Relaxed structures from a DFT study of self-trapped holes (a peroxide at charge +2) in amorphous In-Ga-Zn oxide (In:Ga:Zn = 3:2:1)

They can include metastable forms and reference structures, such as a clean host or a free molecule. Learned potentials proposed many of the starting structures, and made any amorphous part.

A periodic cell (Ga24In36O102Zn12, charge +2), relaxed in r2SCAN:
174
Lattice="13.0278 0 0 0 13.0278 0 0 0 13.0278" pbc="T T T"
Zn 0.783 8.607 0.001
Ga 2.84 5.581 0.14
O 8.565 10.144 0.241
In 3.643 0.819 0.3
O 8.963 0.991 0.349
O 7.014 2.792 0.301
O 7.727 5.833 0.347
In 6.234 11.054 0.251
O 9.826 7.88 0.645
O 4.519 6.105 0.744
In 12.899 5.243 0.823
Ga 10.405 9.78 0.8
O 3.956 3.017 0.851
O 11.012 11.516 1.003
O 5.734 12.933 1.132
Ga 2.809 10.631 1.158
In 10.484 2.348 1.306
In 7.714 8.286 1.289
O 1.112 9.943 1.328
O 1.824 4.788 1.391
Zn 7.411 4.308 1.534
O 0.467 12.731 1.703
In 7.41 1.191 1.777
O 3.559 8.741 1.84
O 11.339 4.247 1.962
Ga 2.642 3.23 2.147
O 10.179 5.18 2.06
O 6.574 10.18 2.182
O 3.09 0.924 2.332
O 0.903 2.544 2.344
O 8.652 2.977 2.414
O 12.586 6.674 2.362
In 12.657 10.967 2.43
Ga 4.934 6.118 2.561
In 10.621 7.364 2.588
O 11.113 9.475 2.631
O 3.847 11.192 2.587
Ga 1.32 0.807 2.827
O 5.892 7.693 2.927
Ga 4.972 9.481 2.861
O 11.229 1.529 3.035
O 6.207 4.841 2.985
O 8.628 7.895 3.101
In 4.812 13.01 3.182
O 8.459 12.959 3.198
Zn 2.718 7.9 3.443
O 6.178 1.613 3.469
O 3.525 6.156 3.701
O 3.465 3.251 3.802
Ga 10.177 0.246 3.859
In 12.571 2.92 3.918
Zn 7.568 11.289 3.852
In 9.16 4.208 3.996
O 11.353 11.868 4.128
O 1.004 11.015 4.218
In 5.55 3.379 4.425
Zn 2.912 11.083 4.419
O 0.702 4.539 4.538
In 12.858 6.42 4.452
In 7.206 7.369 4.527
O 1.195 7.949 4.539
O 4.02 9.3 4.456
O 0.665 1.024 4.585
O 5.901 11.853 4.644
O 11.067 4.17 4.72
O 11.063 7.638 4.76
In 10.693 9.782 4.824
Zn 7.752 1.288 4.931
O 3.558 12.918 4.985
In 2.68 4.726 5.07
O 7.58 3.558 5.249
O 8.713 6.013 5.188
O 8.854 10.657 5.152
O 9.641 1.146 5.372
In 12.864 12.197 5.553
O 6.814 8.879 5.997
In 1.107 9.31 6.021
In 2.205 1.154 6.06
O 4.492 4.025 6.174
O 12.274 10.278 6.229
Ga 5.186 12.88 6.152
O 6.381 1.227 6.26
O 6.316 6.253 6.337
In 4.784 9.597 6.338
Ga 11.457 4.363 6.513
Ga 7.751 4.989 6.521
O 12.339 6.008 6.636
O 2.492 6.079 6.639
In 10.155 6.964 6.618
O 2.782 10.371 6.628
Zn 10.551 1.44 7.028
O 12.117 2.731 6.961
O 1.886 2.946 7.093
Zn 4.432 5.939 7.074
O 10.106 9.011 7.122
In 8.321 10.237 7.132
O 1.028 12.778 7.15
O 9.861 4.878 7.269
O 3.848 0.776 7.389
O 5.181 11.401 7.351
Ga 6.723 7.756 7.589
Ga 1.024 6.372 7.709
O 0.53 8.227 7.745
Zn 7.179 2.011 7.807
O 4.794 7.895 7.76
In 3.875 2.99 7.932
O 8.381 6.968 7.992
Zn 11.773 9.474 8.024
O 7.423 4.102 8.072
In 3.119 11.876 8.12
O 11.213 12.987 8.146
O 9.046 1.82 8.268
Ga 0.379 3.09 8.274
O 7.93 11.88 8.407
O 7.071 9.301 8.631
O 0.694 4.881 8.876
O 4.371 4.975 8.889
O 5.657 2.318 9.041
In 9.321 3.836 9.137
In 0.007 12.725 9.115
O 2.379 7.131 9.295
In 6.1 11.073 9.342
In 9.46 12.955 9.314
Ga 3.946 8.237 9.383
O 12.409 10.575 9.417
O 11.326 3.725 9.565
O 3.991 10.018 9.563
O 0.254 1.883 9.735
O 1.889 12.14 9.72
O 3.102 2.301 9.781
In 6.261 4.333 9.791
Ga 8.586 7.085 9.841
Zn 0.877 8.425 9.753
O 12.232 7.481 10.008
O 4.591 12.45 10.007
Ga 4.581 1.234 10.109
Ga 3.359 5.794 10.213
O 6.976 6.359 10.342
In 12.181 5.458 10.407
O 9.753 5.779 10.489
O 7.915 3.283 10.626
O 9.235 8.547 10.76
O 4.406 7.24 10.914
O 9.754 11.495 10.911
O 9.889 1.234 10.952
In 1.697 2.931 11.134
In 3.012 11.114 11.129
In 11.623 2.477 11.206
Ga 12.693 10.525 11.221
O 1.341 9.627 11.267
O 6.867 10.882 11.301
Ga 8.57 10.155 11.369
O 2.697 4.756 11.521
Zn 11.014 7.963 11.46
O 12.657 12.333 11.575
O 5.468 4.696 11.706
O 4.957 1.557 11.869
O 13.021 4.002 11.872
Ga 8.555 2.35 12.034
Ga 6.359 6.333 12.103
O 11.676 6.228 12.45
O 11.878 9.39 12.482
In 10.483 12.725 12.457
O 1.759 1.542 12.621
O 9.982 3.498 12.579
Ga 5.321 3.181 12.689
In 9.679 5.615 12.681
O 2.108 7.251 12.799
O 6.269 8.062 12.834
O 4.224 10.252 12.772
In 4.117 8.133 12.892
O 2.462 12.092 12.947
Ga 0.509 0.247 12.958
O 11.877 1.339 12.987

A periodic cell (Ga24In36O102Zn12, charge +2), relaxed in HSE06:
174
Lattice="13.0278 0 0 0 13.0278 0 0 0 13.0278" pbc="T T T"
Ga 2.814 5.599 0.108
O 8.628 10.148 0.232
In 6.15 11.085 0.213
In 3.599 0.837 0.302
O 6.998 2.761 0.307
O 7.745 5.768 0.319
O 8.966 1.001 0.379
O 9.829 7.876 0.65
O 4.484 6.093 0.747
O 3.915 3.023 0.821
In 12.862 5.26 0.84
Ga 10.438 9.774 0.782
O 11.057 11.508 0.985
Ga 2.816 10.628 1.136
O 5.752 12.942 1.145
In 10.47 2.362 1.315
In 7.72 8.363 1.266
O 1.114 9.964 1.305
O 1.785 4.811 1.352
Zn 7.405 4.288 1.533
O 0.482 12.751 1.701
In 7.417 1.181 1.801
O 3.54 8.73 1.822
O 11.31 4.266 1.965
O 6.497 10.09 2.009
Ga 2.624 3.28 2.123
O 10.178 5.176 2.09
O 3.107 0.904 2.333
O 0.918 2.556 2.348
O 8.649 2.979 2.436
O 12.547 6.675 2.383
In 12.671 10.983 2.41
Ga 4.915 6.117 2.557
In 10.594 7.381 2.587
O 11.128 9.488 2.636
O 3.856 11.186 2.562
Ga 1.343 0.823 2.825
Ga 4.962 9.457 2.825
O 11.249 1.561 3.031
O 6.171 4.822 2.956
O 5.858 7.674 2.976
O 8.601 7.9 3.076
In 4.822 12.996 3.168
O 8.503 12.993 3.231
Zn 2.716 7.903 3.448
O 6.174 1.606 3.487
O 3.498 6.151 3.687
O 3.457 3.287 3.762
Ga 10.215 0.299 3.885
In 12.589 2.933 3.917
In 9.173 4.227 3.995
Zn 7.671 11.473 4.138
O 11.36 11.892 4.138
O 1.015 11.026 4.183
In 5.522 3.389 4.383
O 4.028 9.319 4.443
Zn 2.924 11.085 4.393
O 0.692 4.56 4.533
In 12.844 6.442 4.454
In 7.21 7.385 4.521
O 0.69 1.032 4.58
O 1.192 7.952 4.556
O 5.893 11.837 4.639
O 11.064 4.145 4.729
O 11.033 7.647 4.761
In 10.734 9.788 4.812
Zn 7.784 1.422 4.975
O 3.578 12.919 4.98
In 2.67 4.731 5.051
O 7.567 3.569 5.222
O 8.695 6.011 5.186
O 8.929 10.644 5.284
O 9.672 1.19 5.391
In 12.895 12.178 5.521
O 6.827 8.872 5.996
In 1.133 9.298 6.04
In 2.207 1.123 6.071
O 4.475 3.991 6.151
O 12.301 10.26 6.206
Ga 5.191 12.877 6.152
O 6.433 1.166 6.3
O 6.302 6.243 6.33
In 4.804 9.604 6.314
Ga 11.456 4.374 6.512
Ga 7.729 4.987 6.515
O 2.482 6.048 6.637
O 12.331 6.021 6.615
In 10.14 6.957 6.617
O 2.794 10.37 6.621
O 12.113 2.755 6.984
Zn 10.561 1.45 7.067
O 1.896 2.909 7.097
Zn 4.422 5.923 7.067
O 1.005 12.77 7.13
O 10.144 8.96 7.2
In 8.392 10.173 7.241
O 9.863 4.889 7.269
O 5.193 11.389 7.344
O 3.849 0.758 7.385
Ga 6.704 7.746 7.569
Ga 1.015 6.36 7.699
O 4.784 7.904 7.734
O 0.55 8.22 7.751
Zn 7.172 1.989 7.852
In 3.873 2.981 7.93
O 8.358 6.971 7.987
Zn 11.828 9.45 8.03
O 7.425 4.094 8.067
In 3.151 11.853 8.121
O 11.213 13.013 8.197
O 9.041 1.811 8.3
Ga 0.397 3.082 8.267
O 7.968 11.826 8.469
O 7.045 9.279 8.637
O 0.659 4.877 8.852
O 4.38 4.96 8.88
O 5.639 2.317 9.054
In 9.308 3.837 9.135
In 0.016 12.725 9.105
O 2.398 7.12 9.279
In 6.106 11.063 9.346
In 9.47 12.958 9.344
Ga 3.955 8.239 9.366
O 12.39 10.606 9.413
O 11.284 3.731 9.605
O 3.983 10.018 9.556
O 0.247 1.894 9.733
O 1.898 12.136 9.687
O 3.094 2.302 9.778
In 6.263 4.324 9.79
Ga 8.567 7.095 9.836
Zn 0.904 8.377 9.782
O 12.258 7.449 10.024
O 4.602 12.445 9.992
Ga 4.563 1.227 10.113
Ga 3.382 5.795 10.204
O 6.979 6.331 10.342
In 12.179 5.439 10.414
O 9.751 5.817 10.497
O 7.916 3.287 10.63
O 9.221 8.566 10.737
O 4.409 7.244 10.89
O 9.751 11.517 10.938
O 9.872 1.238 10.981
In 1.687 2.933 11.129
In 2.99 11.109 11.114
In 11.612 2.473 11.211
O 1.325 9.646 11.246
Ga 12.677 10.54 11.209
O 6.863 10.874 11.313
Zn 11 7.954 11.43
Ga 8.578 10.17 11.382
O 2.682 4.764 11.496
O 12.657 12.341 11.578
O 5.466 4.673 11.703
O 4.923 1.541 11.876
O 13.013 3.992 11.858
Ga 8.552 2.356 12.046
Ga 6.391 6.288 12.106
O 11.666 6.208 12.455
O 11.873 9.382 12.451
In 10.466 12.732 12.483
O 1.731 1.538 12.603
O 9.971 3.5 12.597
Ga 5.311 3.161 12.689
In 9.676 5.61 12.666
O 4.194 10.22 12.731
O 2.124 7.275 12.759
O 6.281 7.996 12.836
In 4.145 8.113 12.886
O 2.498 12.093 12.931
Ga 0.47 0.268 12.963
O 11.851 1.347 12.992
Zn 0.802 8.633 13.002

A periodic cell (Ga24In36O102Zn12, charge +1, net moment 1 μB), relaxed in r2SCAN:
174
Lattice="13.0278 0 0 0 13.0278 0 0 0 13.0278" pbc="T T T"
Zn 0.763 8.598 0.009
Ga 2.81 5.596 0.146
In 3.654 0.813 0.311
O 8.952 0.97 0.333
O 7.025 2.799 0.308
O 7.666 5.846 0.303
O 8.543 10.171 0.251
In 6.245 11.046 0.26
O 4.501 6.099 0.745
O 9.789 7.91 0.652
Ga 10.39 9.777 0.826
O 3.967 3.003 0.859
In 12.851 5.174 0.87
O 11.012 11.507 1.01
O 5.746 12.922 1.141
Ga 2.805 10.63 1.169
In 10.484 2.331 1.328
In 7.689 8.295 1.306
O 1.114 9.931 1.335
O 1.82 4.798 1.411
Zn 7.477 4.322 1.535
O 0.494 12.707 1.716
In 7.426 1.178 1.789
O 3.549 8.716 1.863
O 11.603 3.97 1.992
O 9.735 5.389 2.122
Ga 2.666 3.251 2.151
O 6.551 10.173 2.193
O 3.137 0.861 2.343
O 0.991 2.485 2.332
O 8.656 2.909 2.433
O 12.508 6.639 2.378
In 12.655 10.954 2.436
Ga 4.943 6.094 2.557
In 10.546 7.345 2.618
O 11.124 9.455 2.635
O 3.845 11.163 2.609
Ga 1.371 0.766 2.851
O 5.9 7.669 2.925
Ga 4.961 9.463 2.873
O 11.238 1.428 3.034
O 6.211 4.813 2.963
O 8.609 8.094 3.16
O 8.464 12.896 3.168
In 4.842 12.974 3.196
O 6.196 1.589 3.495
Zn 2.724 7.87 3.469
O 3.545 6.132 3.716
In 12.531 2.968 3.751
O 3.483 3.24 3.806
Ga 10.163 0.196 3.863
In 9.165 4.284 3.923
Zn 7.574 11.268 3.872
O 11.354 11.822 4.138
O 1.012 10.97 4.234
In 5.562 3.375 4.423
In 12.831 6.391 4.443
Zn 2.917 11.068 4.439
O 0.698 4.514 4.526
In 7.213 7.408 4.543
O 4.027 9.271 4.479
O 0.681 0.984 4.583
O 1.195 7.903 4.556
O 11.046 4.154 4.719
O 5.902 11.821 4.673
O 11.055 7.635 4.784
In 10.682 9.769 4.824
Zn 7.765 1.339 4.943
O 3.562 12.9 5.001
In 2.669 4.705 5.076
O 7.607 3.574 5.22
O 8.706 6.052 5.202
O 8.858 10.664 5.19
O 9.622 1.066 5.392
In 12.873 12.181 5.548
O 6.808 8.883 6.029
In 1.097 9.284 6.022
In 2.19 1.154 6.06
O 4.492 4.014 6.177
O 12.275 10.265 6.241
Ga 5.186 12.88 6.161
O 6.375 1.233 6.267
O 6.319 6.25 6.358
In 4.782 9.592 6.362
Ga 11.443 4.333 6.496
Ga 7.767 4.983 6.513
O 12.335 5.979 6.635
In 10.157 6.96 6.638
O 2.773 10.347 6.645
O 2.489 6.055 6.653
Zn 10.549 1.418 7.024
O 12.091 2.717 7.002
O 1.874 2.941 7.109
Zn 4.434 5.928 7.076
O 10.104 9.006 7.151
In 8.324 10.233 7.16
O 1.03 12.763 7.161
O 9.852 4.87 7.268
O 3.836 0.78 7.393
O 5.163 11.405 7.369
Ga 6.727 7.744 7.616
Ga 1.006 6.345 7.705
Zn 7.177 2.001 7.819
O 4.795 7.886 7.779
O 0.524 8.201 7.756
In 3.867 2.982 7.936
O 8.392 6.97 8.015
Zn 11.772 9.475 8.034
O 7.421 4.092 8.064
In 3.099 11.88 8.114
O 11.208 12.97 8.157
O 9.045 1.813 8.267
Ga 0.361 3.089 8.292
O 7.918 11.883 8.423
O 7.064 9.301 8.649
O 0.682 4.877 8.893
O 4.366 4.965 8.892
O 5.651 2.308 9.045
In 9.319 3.829 9.142
In 0 12.718 9.129
O 2.391 7.126 9.318
In 9.456 12.953 9.323
Ga 3.954 8.225 9.405
O 12.407 10.569 9.426
In 6.088 11.071 9.354
O 11.317 3.722 9.584
O 4 10.004 9.589
O 0.248 1.874 9.746
O 1.885 12.13 9.726
O 3.103 2.303 9.794
In 6.262 4.324 9.787
Zn 0.876 8.395 9.768
Ga 8.59 7.07 9.867
O 12.225 7.473 10.048
O 4.58 12.45 10.02
Ga 4.579 1.234 10.125
Ga 3.364 5.778 10.225
O 6.954 6.366 10.314
In 12.157 5.452 10.443
O 9.741 5.77 10.535
O 7.907 3.26 10.62
O 9.226 8.546 10.776
O 4.419 7.219 10.936
O 9.754 11.488 10.914
O 9.891 1.23 10.951
In 1.689 2.924 11.142
In 3.007 11.107 11.139
In 11.615 2.474 11.227
Ga 12.689 10.508 11.23
O 1.34 9.618 11.271
O 6.863 10.887 11.304
Ga 8.564 10.156 11.379
O 2.678 4.756 11.534
Zn 10.991 7.941 11.503
O 12.666 12.315 11.584
O 5.449 4.69 11.689
O 4.969 1.558 11.881
O 13.018 3.992 11.872
Ga 8.551 2.348 12.045
Ga 6.32 6.354 12.073
O 11.656 6.21 12.493
O 11.876 9.379 12.496
In 10.48 12.717 12.463
O 1.769 1.522 12.612
O 9.971 3.492 12.595
Ga 5.334 3.188 12.699
In 9.662 5.609 12.777
O 2.109 7.268 12.792
O 6.254 8.085 12.832
O 4.221 10.248 12.792
In 4.108 8.135 12.912
Ga 0.508 0.24 12.974
O 11.878 1.312 12.986
O 2.468 12.085 12.955

A periodic cell (Ga24In36O102Zn12, charge +1, net moment 1 μB), relaxed in HSE06:
174
Lattice="13.0278 0 0 0 13.0278 0 0 0 13.0278" pbc="T T T"
Ga 2.787 5.61 0.117
O 8.615 10.178 0.241
In 6.154 11.085 0.217
In 3.607 0.832 0.316
O 7.006 2.756 0.31
O 7.696 5.757 0.281
O 8.963 0.985 0.366
O 9.793 7.902 0.659
O 3.929 3.01 0.831
O 4.47 6.085 0.752
Ga 10.427 9.773 0.799
In 12.813 5.192 0.887
O 11.066 11.5 0.985
Ga 2.814 10.625 1.146
O 5.767 12.933 1.156
In 10.478 2.358 1.33
In 7.703 8.386 1.282
O 1.116 9.953 1.31
O 1.781 4.82 1.373
Zn 7.455 4.285 1.535
O 0.516 12.726 1.714
In 7.439 1.165 1.815
O 3.532 8.705 1.842
O 11.556 4.009 1.987
O 6.47 10.085 2.008
Ga 2.65 3.3 2.126
O 9.735 5.401 2.155
O 3.152 0.845 2.345
O 1.006 2.499 2.342
O 12.477 6.652 2.4
In 12.672 10.973 2.416
O 8.651 2.917 2.455
Ga 4.928 6.095 2.558
In 10.533 7.38 2.618
O 11.138 9.478 2.637
O 3.856 11.158 2.581
Ga 4.953 9.439 2.834
Ga 1.389 0.786 2.854
O 6.178 4.795 2.942
O 11.264 1.468 3.024
O 5.871 7.653 2.974
O 8.59 8.094 3.136
O 8.518 12.925 3.202
In 4.853 12.963 3.182
O 6.196 1.585 3.514
Zn 2.724 7.874 3.47
In 12.522 3.035 3.696
O 3.521 6.129 3.705
O 3.475 3.278 3.768
Ga 10.211 0.258 3.886
In 9.162 4.288 3.942
O 11.367 11.85 4.145
O 1.021 10.956 4.209
Zn 7.688 11.468 4.177
In 5.532 3.382 4.388
In 12.819 6.425 4.449
Zn 2.93 11.069 4.409
O 0.683 4.546 4.517
In 7.219 7.429 4.536
O 4.039 9.293 4.462
O 0.72 0.957 4.585
O 1.198 7.907 4.574
O 11.03 4.144 4.73
O 5.903 11.813 4.666
O 11.026 7.657 4.789
In 10.728 9.786 4.811
Zn 7.791 1.455 4.987
O 3.587 12.896 4.997
In 2.656 4.709 5.055
O 7.583 3.59 5.211
O 8.682 6.055 5.206
O 8.94 10.647 5.336
O 9.649 1.116 5.406
In 12.912 12.161 5.519
O 6.82 8.878 6.031
In 1.119 9.281 6.033
In 2.194 1.12 6.073
O 4.47 3.978 6.157
O 12.294 10.251 6.224
Ga 5.189 12.875 6.164
O 6.425 1.172 6.305
In 4.798 9.597 6.339
O 6.296 6.24 6.354
Ga 11.441 4.347 6.497
Ga 7.74 4.994 6.519
O 2.475 6.021 6.65
O 12.323 5.996 6.615
In 10.14 6.954 6.638
O 2.786 10.344 6.638
O 12.082 2.744 7.027
Zn 10.558 1.427 7.061
O 1.88 2.901 7.113
Zn 4.418 5.911 7.07
O 1.017 12.744 7.149
O 9.852 4.883 7.272
O 10.142 8.945 7.255
In 8.398 10.159 7.28
O 3.837 0.76 7.39
O 5.174 11.392 7.362
Ga 6.699 7.733 7.595
Ga 0.995 6.338 7.694
O 4.777 7.895 7.753
O 0.546 8.199 7.757
Zn 7.165 1.983 7.861
In 3.861 2.972 7.936
O 8.357 6.965 8.008
Zn 11.833 9.445 8.044
O 7.42 4.085 8.064
In 3.124 11.855 8.114
O 11.209 12.998 8.206
O 9.037 1.802 8.296
Ga 0.377 3.079 8.282
O 7.957 11.822 8.489
O 7.034 9.271 8.662
O 0.647 4.873 8.866
O 4.372 4.949 8.886
O 5.632 2.308 9.058
In 9.303 3.824 9.137
In 0.011 12.717 9.122
O 2.403 7.112 9.3
Ga 3.956 8.227 9.387
O 12.392 10.598 9.426
In 6.09 11.057 9.358
In 9.466 12.956 9.351
O 11.272 3.73 9.621
O 3.988 10.006 9.577
O 0.24 1.883 9.742
O 1.896 12.129 9.699
O 3.091 2.299 9.791
In 6.26 4.315 9.788
Zn 0.902 8.353 9.795
Ga 8.567 7.084 9.858
O 4.594 12.442 10.008
Ga 4.558 1.223 10.126
O 12.252 7.443 10.051
Ga 3.384 5.78 10.219
O 6.96 6.332 10.324
In 12.158 5.435 10.444
O 9.743 5.818 10.538
O 7.906 3.265 10.623
O 9.211 8.567 10.749
O 4.418 7.226 10.909
O 9.754 11.512 10.94
O 9.872 1.235 10.978
In 1.679 2.925 11.137
In 2.987 11.102 11.123
In 11.603 2.471 11.227
Ga 12.677 10.525 11.221
O 1.325 9.635 11.251
O 6.86 10.877 11.316
Ga 8.574 10.172 11.391
O 2.667 4.761 11.51
Zn 10.981 7.934 11.459
O 12.671 12.324 11.587
O 5.446 4.665 11.691
O 4.929 1.537 11.887
O 13.01 3.981 11.852
Ga 8.547 2.353 12.055
Ga 6.362 6.296 12.087
O 11.652 6.196 12.491
O 11.869 9.368 12.463
In 10.463 12.726 12.489
O 1.739 1.519 12.597
O 9.959 3.497 12.602
Ga 5.323 3.161 12.696
In 9.665 5.608 12.742
O 4.193 10.212 12.746
O 2.128 7.288 12.754
O 6.274 8.003 12.839
In 4.142 8.109 12.904
O 2.511 12.084 12.939
Ga 0.468 0.262 12.98
O 11.854 1.321 12.986
Zn 0.786 8.621 13.011
